Relaxed surfaces of K3Te8Bi4 (P-3m1)

Miller indices refer to the conventional cell with roughly a = 4.5 Å, c = 31.1 Å. A slab's termination, or an adsorbate's site, needn't be the most stable one. Unless it was free, the lattice is the bulk crystal's, which may come from another functional.

A (0001) slab (4 Bi, 3 K and 8 Te atoms), relaxed in RPBE:
15
Lattice="4.4985 0 0 -2.2492 3.8958 0 0 0 44.4723" pbc="T T F"
Te 2.249 1.299 7.272
Bi 0 0 9.032
Te 0 2.597 10.981
K 2.249 1.299 13.493
Te 0 0 16.049
Bi 0 2.597 17.88
Te 2.249 1.299 19.718
K 0 0 22.236
Te 0 2.597 24.755
Bi 2.249 1.299 26.592
Te 0 0 28.423
K 0 2.597 30.98
Te 2.249 1.299 33.492
Bi 0 0 35.441
Te 0 2.597 37.201

A (0001) slab with H added as an adsorbate (12 Bi, 1 H, 9 K and 24 Te atoms), relaxed in RPBE with the first 39 atoms held:
46
Lattice="0 7.7916 0 -6.7477 3.8958 0 0 0 44.4723" pbc="T T F"
Te -2.249 1.299 6.022
Te -4.498 5.194 6.022
Te 0 5.194 6.022
Bi 0 0 7.782
Bi -2.249 3.896 7.782
Bi -4.498 7.792 7.782
Te -4.498 2.597 9.731
Te 0 2.597 9.731
Te -2.249 6.493 9.731
K -2.249 1.299 12.243
K -4.498 5.194 12.243
K 0 5.194 12.243
Te 0 0 14.799
Te -2.249 3.896 14.799
Te -4.498 7.792 14.799
Bi -4.498 2.597 16.63
Bi 0 2.597 16.63
Bi -2.249 6.493 16.63
Te -2.249 1.299 18.468
Te -4.498 5.194 18.468
Te 0 5.194 18.468
K 0 0 20.986
K -2.249 3.896 20.986
K -4.498 7.792 20.986
Te -4.498 2.597 23.505
Te 0 2.597 23.505
Te -2.249 6.493 23.505
Bi -2.249 1.299 25.342
Bi -4.498 5.194 25.342
Bi 0 5.194 25.342
Te 0 0 27.173
Te -2.249 3.896 27.173
Te -4.498 7.792 27.173
K -4.498 2.597 29.73
K 0 2.597 29.73
K -2.249 6.493 29.73
Te -2.249 1.299 32.242
Te -4.498 5.194 32.242
Te 0 5.194 32.242
Bi -4.707 7.911 33.96
Bi -2.286 3.801 34.215
Bi -6.684 3.975 34.216
Te -6.727 6.5 35.93
Te -4.494 10.367 35.93
Te -2.096 6.405 36.16
H -0.826 5.67 36.972

A (0001) slab with H added as an adsorbate (12 Bi, 1 H, 9 K and 24 Te atoms), relaxed in RPBE with the first 39 atoms held:
46
Lattice="0 7.7916 0 -6.7477 3.8958 0 0 0 44.4723" pbc="T T F"
Te -2.249 1.299 6.022
Te -4.498 5.194 6.022
Te 0 5.194 6.022
Bi 0 0 7.782
Bi -2.249 3.896 7.782
Bi -4.498 7.792 7.782
Te -4.498 2.597 9.731
Te 0 2.597 9.731
Te -2.249 6.493 9.731
K -2.249 1.299 12.243
K -4.498 5.194 12.243
K 0 5.194 12.243
Te 0 0 14.799
Te -2.249 3.896 14.799
Te -4.498 7.792 14.799
Bi -4.498 2.597 16.63
Bi 0 2.597 16.63
Bi -2.249 6.493 16.63
Te -2.249 1.299 18.468
Te -4.498 5.194 18.468
Te 0 5.194 18.468
K 0 0 20.986
K -2.249 3.896 20.986
K -4.498 7.792 20.986
Te -4.498 2.597 23.505
Te 0 2.597 23.505
Te -2.249 6.493 23.505
Bi -2.249 1.299 25.342
Bi -4.498 5.194 25.342
Bi 0 5.194 25.342
Te 0 0 27.173
Te -2.249 3.896 27.173
Te -4.498 7.792 27.173
K -4.498 2.597 29.73
K 0 2.597 29.73
K -2.249 6.493 29.73
Te -2.249 1.299 32.242
Te -4.498 5.194 32.242
Te 0 5.194 32.242
Bi -2.422 4.001 34.137
Bi -4.306 7.902 34.121
Bi -6.743 11.485 34.137
Te -0.003 2.596 35.824
Te -4.496 2.598 35.957
Te -2.247 6.495 35.957
H -0.095 2.542 37.501
